Relaxed crystal structures

Y8C3 (R-3m), relaxed in r2SCAN+D4:
{"group": "R-3m", "cell": {"a": 7.235, "c": 18.184}, "sites": [["Y", "18h", 0.1729, -0.1729, 0.0751], ["Y", "6c", 0, 0, 0.2581], ["C", "9e", 0.5, 0, 0]]}

LuScC (R3m), relaxed in r2SCAN+D4:
{"group": "R3m", "cell": {"a": 3.407, "c": 16.985}, "sites": [["Lu", "3a", 0, 0, 0.7479], ["Sc", "3a", 0, 0, 0.2659], ["C", "3a", 0, 0, 0.0024]]}

Lu2C (P-3m1), relaxed in r2SCAN+D4:
{"group": "P-3m1", "cell": {"a": 3.474, "c": 5.915}, "sites": [["Lu", "2d", "1/3", "2/3", 0.2207], ["C", "1a", 0, 0, 0]]}

Lu2C (Fd-3m), relaxed in r2SCAN+D4:
{"group": "Fd-3m", "origin": 2, "cell": {"a": 9.924}, "sites": [["Lu", "32e", 0.2422, 0.2422, 0.2422], ["C", "16c", 0, 0, 0]]}

Lu2C (P42/mnm), relaxed in r2SCAN+D4:
{"group": "P4_2/mnm", "cell": {"a": 5.814, "c": 3.477}, "sites": [["Lu", "4f", 0.2975, 0.2975, 0], ["C", "2a", 0, 0, 0]]}
